Relaxed structures from a DFT study of the aqueous cleavage of the Si-N bond of Si(NHSiH3)2(OH)-NHSiH3 (a cluster model of silicon nitride) by HF; 3 further explicit waters

They can include metastable forms and fragments. Learned potentials proposed many of the starting structures.

The reactants' complex (1 F, 20 H, 3 N, 4 O and 4 Si atoms, singlet), relaxed in B3LYP-D4 in a continuum of water:
32
pbc="F F F"
O 1.242 -0.516 1.042
Si 0.035 0.493 0.693
N -1.174 0.787 1.855
Si -1.356 2.176 2.887
N 0.732 1.961 0.205
Si 2.394 2.265 -0.206
N -0.878 -0.272 -0.695
Si -2.372 0.582 -1.273
F 1.116 -2.989 0.771
O 0.999 -0.75 -2.7
O -1.383 -2.914 0.09
O 2.079 -3.011 -1.646
H 1.19 -1.532 0.954
H -1.8 0.01 2.073
H -1.51 3.411 2.079
H -2.57 1.959 3.707
H -0.188 2.368 3.785
H 0.104 2.753 0.061
H 2.855 1.391 -1.315
H 3.295 2.039 0.951
H 2.486 3.681 -0.631
H -0.195 -0.408 -1.492
H -2.595 0.149 -2.667
H -2.112 2.031 -1.187
H -3.473 0.164 -0.386
H -0.448 -3.052 0.412
H 1.422 -1.578 -2.35
H -1.144 -1.259 -0.418
H 1.7 -0.08 -2.672
H -1.941 -2.978 0.88
H 1.714 -3.062 -0.719
H 1.773 -3.817 -2.088

The products' complex (1 F, 20 H, 3 N, 4 O and 4 Si atoms, singlet), relaxed in B3LYP-D4 in a continuum of water:
32
pbc="F F F"
O -1.13 0.252 -1.05
Si 0.489 0.055 -1.005
N 1.132 -1.137 -2.04
Si 2.232 -0.989 -3.375
N 1.009 -0.2 0.591
Si 2.332 -1.179 1.138
N -2.29 -0.806 1.119
Si -1.584 -2.383 1.405
F 1.079 1.436 -1.629
O -0.66 3.581 1.022
O -2.184 2.786 -1.11
O -0.689 1.308 2.558
H -1.645 -0.155 -0.264
H 0.785 -2.085 -1.879
H 2.641 -2.358 -3.772
H 3.429 -0.203 -2.984
H 1.62 -0.314 -4.55
H -1.19 3.356 0.217
H 2.089 -2.628 0.914
H 2.49 -0.941 2.594
H 3.599 -0.83 0.446
H -1.989 -0.078 1.778
H -2.637 -3.36 1.78
H -0.58 -2.287 2.49
H -0.917 -2.876 0.174
H -3.308 -0.783 1.042
H 0.504 0.309 1.33
H 0.24 3.732 0.694
H -1.973 3.215 -1.954
H -1.825 1.871 -1.189
H -0.672 2.16 2.055
H -0.395 1.531 3.453

An intermediate (1 F, 20 H, 3 N, 4 O and 4 Si atoms, singlet), relaxed in B3LYP-D4 in a continuum of water:
32
pbc="F F F"
O -0.647 0.959 -1.038
Si 0.683 0.319 -0.212
N 1.852 1.387 0.489
Si 3.252 2.033 -0.292
N 0.794 -1.413 -0.024
Si 2.115 -2.358 -0.652
N -0.474 0.462 1.412
Si -1.399 1.994 1.638
F 1.61 0.239 -1.667
O -2.664 -1.481 1.327
O -3.032 -0.393 -1.168
O -1.332 -2.564 -1.793
H -0.46 1.168 -1.965
H 1.743 1.682 1.457
H 4.25 1.006 -0.687
H 2.928 2.829 -1.504
H 3.905 2.942 0.688
H -0.641 -2.168 -1.22
H 3.445 -1.747 -0.404
H 1.985 -2.603 -2.109
H 2.071 -3.671 0.044
H -1.173 -0.31 1.403
H -0.585 3.128 1.164
H -1.663 2.133 3.089
H -2.669 1.873 0.901
H 0.106 0.27 2.238
H 0.387 -1.814 0.821
H -2.964 -1.12 0.46
H -2.243 0.201 -1.147
H -3.773 0.144 -1.483
H -3.341 -1.206 1.962
H -2.067 -1.923 -1.726

An intermediate (1 F, 20 H, 3 N, 4 O and 4 Si atoms, singlet), relaxed in B3LYP-D4 in a continuum of water:
32
pbc="F F F"
O 0.905 0.398 0.699
Si -0.674 0.075 0.23
N -0.934 -1.219 -0.894
Si -1.031 -1.068 -2.611
N -0.64 -1.262 1.772
Si 0.155 -0.702 3.293
N -1.981 0.918 0.992
Si -2.733 2.359 0.407
F -0.637 1.229 -1.047
O 3.136 -0.137 -2.289
O 2.639 -1.621 -0.012
O 2.489 2.077 -0.775
H 1.381 1.092 0.18
H -1.049 -2.168 -0.545
H -2.153 -0.211 -3.073
H 0.213 -0.535 -3.228
H -1.251 -2.435 -3.153
H -1.594 -1.596 1.955
H -0.422 -1.496 4.403
H -0.145 0.727 3.496
H 1.599 -0.97 3.178
H -2.408 0.535 1.832
H -3.375 2.203 -0.924
H -3.8 2.713 1.382
H -1.8 3.513 0.317
H -0.137 -2.094 1.44
H 2.404 -0.302 -2.903
H 2.978 -0.762 -1.538
H 2.101 -2.407 -0.19
H 1.999 -0.949 0.327
H 2.748 1.363 -1.409
H 2.017 2.732 -1.312

An intermediate (1 F, 20 H, 3 N, 4 O and 4 Si atoms, singlet), relaxed in B3LYP-D4 in a continuum of water:
32
pbc="F F F"
O -0.546 -0.3 -1.967
Si -0.457 0.468 -0.371
N -1.546 1.765 -0.781
Si -2.158 3.011 0.239
N -1.11 -1.026 0.374
Si -1.675 -1.071 2.03
N 1.299 0.695 -0.444
Si 2.127 1.966 0.407
F -0.362 1.158 1.278
O 0.632 -2.977 0.038
O 0.419 -2.711 -2.492
O 2.694 -1.562 0.596
H 1.263 -2.626 -2.963
H -1.937 1.744 -1.721
H -3.08 3.835 -0.593
H -1.118 3.925 0.776
H -2.946 2.519 1.4
H -0.063 -2.208 0.239
H -2.658 -0.021 2.385
H -2.356 -2.385 2.195
H -0.537 -1.033 2.975
H 1.69 0.51 -1.369
H 2.382 1.617 1.826
H 1.439 3.281 0.368
H 3.449 2.134 -0.255
H -1.765 -1.485 -0.265
H 1.523 -2.551 0.304
H -0.356 0.301 -2.701
H 0.077 -1.774 -2.374
H 0.629 -3.005 -0.992
H 2.214 -0.738 0.303
H 2.834 -1.458 1.55
